Relaxed point defects in Pm2SeO6 (P21/c)

Each is one defect in a periodic cell, named by the atoms that it adds and removes. Nearby atoms may have rearranged, and its site needn't be the most stable one. Unless it was free, the lattice is the bulk crystal's, which may come from another functional.

Se in place of one O atom (O47Pm16Se9, charge -3, atomic moments summing to 0.8 μB), loosely relaxed in r2SCAN:
72
Lattice="-10.5729 0 0.0159 -4.8123 5.9422 7.4611 4.8123 5.9422 -7.4611" pbc="T T T"
O -6.286 6.045 -5.713
Pm -3.021 5.391 -5.619
Pm 2.005 5.429 -5.602
O -0.887 6.186 -5.511
O -3.591 7.321 -4.172
O -4.39 3.889 -4.059
O 0.85 3.858 -4.083
O 1.591 7.324 -4.113
Se -8.18 8.899 -3.664
O -2.032 4.507 -3.41
O -1.298 8.055 -3.395
O -6.673 7.954 -3.284
O -7.425 4.506 -3.2
O -8.766 2.587 -2.132
O -3.265 2.803 -2.019
Pm -2.466 6.449 -1.962
O -8.665 8.685 -1.971
O -3.268 8.683 -2.02
Pm -0.391 3.471 -1.93
O 0.242 5.839 -1.926
Pm -5.558 3.492 -1.843
O -4.725 5.736 -1.775
Pm -8.028 6.419 -1.805
Pm -0.302 9.449 -1.823
Pm -5.514 9.451 -1.796
O -6.233 1.789 -0.454
O -0.8 1.534 -0.399
O -6 7.53 -0.404
O -0.887 7.62 -0.386
O -1.613 4.98 -0.326
O -6.686 5.105 -0.325
O -6.966 10.828 -0.325
O -1.544 10.95 -0.339
Se -5.153 5.959 -0.07
Se -5.289 0.021 -0.017
Se -0.062 6.009 -0.018
Se -0.013 11.844 0.007
Se -9.175 3.96 0.205
O -3.645 6.859 0.237
O -3.587 1.052 0.329
O -9.071 0.832 0.403
O -4.387 4.346 0.353
O -8.955 7.006 0.368
O -4.346 10.124 0.397
O -9.811 10.25 0.424
O -5.536 6.131 1.698
Pm -4.95 2.424 1.816
O -11.09 6.197 1.796
Pm -10.294 8.4 1.845
Pm -4.956 8.4 1.776
Pm -2.685 5.4 1.863
Pm -7.761 5.599 1.983
O -7.271 9.025 1.981
O -1.931 9.183 2.024
Pm -10.352 2.236 2.053
O -1.94 3.148 2.07
O -7.087 3.296 2.092
O -3.21 7.313 3.158
O -9.18 3.832 3.424
O -3.924 3.881 3.427
O -8.594 7.347 3.375
Se -7.641 3.003 3.734
Se -7.707 8.883 3.702
Se -2.432 8.874 3.697
O -6.205 7.913 3.992
O -11.471 8.001 4.054
O -12.148 4.51 4.188
O -6.873 4.616 4.202
O -9.667 5.721 5.534
Pm -12.625 6.414 5.615
Pm -7.499 6.453 5.644
O -4.321 5.707 5.765

Se in place of one Pm atom (O48Pm15Se9, charge +1), loosely relaxed in r2SCAN:
72
Lattice="-10.5729 0 0.0159 -4.8123 5.9422 7.4611 4.8123 5.9422 -7.4611" pbc="T T T"
O -0.904 6.127 -5.727
O -6.185 6.166 -5.747
Pm -3.159 5.448 -5.576
Pm 2.153 5.394 -5.524
O 1.608 7.384 -4.269
O -3.706 7.338 -4.129
O 0.893 3.845 -4.024
O -4.418 3.923 -4.042
Se -2.914 2.985 -3.706
O -7.193 4.318 -3.619
O -6.605 8.022 -3.473
O -1.351 7.997 -3.431
O -2.071 4.545 -3.258
O -3.438 2.74 -2.025
O -8.471 2.769 -2.028
O -3.291 8.7 -2.015
Pm -5.732 3.449 -1.934
Pm -0.183 3.465 -1.895
Pm -2.598 6.43 -1.901
O -8.571 8.535 -1.878
Pm -5.517 9.481 -1.897
O 0.298 5.786 -1.777
Pm -0.324 9.422 -1.84
O -4.803 5.633 -1.583
Se -7.856 7.022 -1.31
O -6.462 7.675 -0.584
O -6.107 1.576 -0.391
O -0.804 1.591 -0.434
O -0.781 7.548 -0.355
O -6.795 10.959 -0.297
O -1.53 10.968 -0.299
O -6.76 4.966 -0.232
O -1.572 5.068 -0.224
Se -0.042 5.916 -0.096
Se -5.275 11.88 0.012
Se -5.222 5.726 0.114
O -8.837 6.975 0.159
O -9.042 0.912 0.296
O -3.755 0.894 0.333
O -9.71 4.394 0.302
O -3.89 6.89 0.329
O -9.748 10.308 0.403
O -4.455 10.293 0.4
O -4.349 4.35 0.641
O -10.732 6.174 1.67
O -5.835 6.244 1.676
Pm -10.241 2.455 1.798
Pm -5.015 2.422 1.867
Pm -8.053 5.452 1.92
Pm -10.369 8.503 1.86
Pm -5.019 8.455 1.859
O -2.16 8.875 1.88
O -7.277 3.194 2.009
O -1.893 3.282 1.97
Pm -2.56 5.53 1.972
O -7.242 9.174 2.046
O -8.547 7.371 3.264
O -9.221 3.891 3.414
O -3.357 7.26 3.412
O -3.866 3.835 3.503
Se -2.339 2.907 3.62
Se -7.685 2.971 3.723
Se -2.41 8.799 3.652
O -11.492 7.788 3.931
O -6.872 4.557 4.133
O -6.208 8.008 4.071
O -12.17 4.502 4.215
Pm -12.707 6.417 5.628
Pm -7.418 6.482 5.598
O -4.393 5.71 5.732
O -9.656 5.751 5.743
Se -4.819 5.946 7.446

O in place of one Se atom (O49Pm16Se7, charge -5, atomic moments summing to 0.9 μB), loosely relaxed in r2SCAN:
72
Lattice="-10.5729 0 0.0159 -4.8123 5.9422 7.4611 4.8123 5.9422 -7.4611" pbc="T T T"
Pm -3.634 5.396 -5.871
O -1.123 6.152 -5.777
Pm 2.682 5.534 -5.739
O -5.843 6.09 -5.391
O -3.605 7.315 -4.096
O 1.592 7.306 -4.122
O -4.417 3.877 -3.986
O 0.91 3.947 -4.045
Se -2.885 3.005 -3.697
Se -8.155 3.072 -3.724
Se -2.865 8.894 -3.688
Se 2.381 8.915 -3.694
O -7.285 4.621 -3.336
O -6.684 7.994 -3.321
O -1.311 8.033 -3.308
O -2.055 4.507 -3.14
O -3.42 2.709 -2.014
O -8.535 2.96 -1.987
O -8.671 8.684 -1.985
O -3.357 8.655 -1.977
Pm -7.97 6.449 -1.89
Pm -2.551 6.416 -1.904
Pm -5.588 9.454 -1.855
Pm -0.287 3.374 -1.754
Pm -5.571 3.496 -1.805
O -4.797 5.72 -1.651
O 0.322 5.739 -1.704
Pm -0.419 9.439 -1.458
O -5.973 1.634 -0.425
O -6.118 7.523 -0.421
O -1.764 10.802 -0.368
O -6.861 11 -0.401
O -1.104 1.9 -0.31
O -6.817 5.056 -0.291
O -0.92 7.411 -0.26
O -1.559 4.967 -0.225
Se -0.028 5.863 0.044
Se -5.298 5.968 0.048
Se -5.318 11.839 0.062
O -8.774 1.228 0.27
O -9.075 6.788 0.321
O -9.711 4.338 0.372
O -3.776 6.861 0.382
O -4.64 10.217 0.427
O -3.783 0.812 0.462
O -4.497 4.383 0.505
O -9.694 9.781 0.458
Pm -10.265 2.25 1.666
O -5.788 6.219 1.745
O -10.959 6.008 1.808
Pm -4.989 2.366 1.917
Pm -10.267 8.306 1.919
Pm -5.006 8.489 1.89
Pm -8.007 5.397 1.959
Pm -2.689 5.405 1.965
O -1.93 9.148 2.021
O -7.159 3.219 2.077
O -1.961 3.162 2.055
O -7.209 9.231 2.089
O -8.479 7.331 3.276
O -3.202 7.408 3.333
O -9.232 3.813 3.395
O -3.937 3.878 3.386
O -6.192 8.034 4.048
O -11.457 8.059 4.097
O -12.183 4.562 4.186
O -6.939 4.569 4.186
O -4.805 6.57 5.374
O -4.078 5.454 5.64
Pm -12.732 6.663 5.74
O -9.594 5.706 5.815
Pm -7.288 6.464 5.754
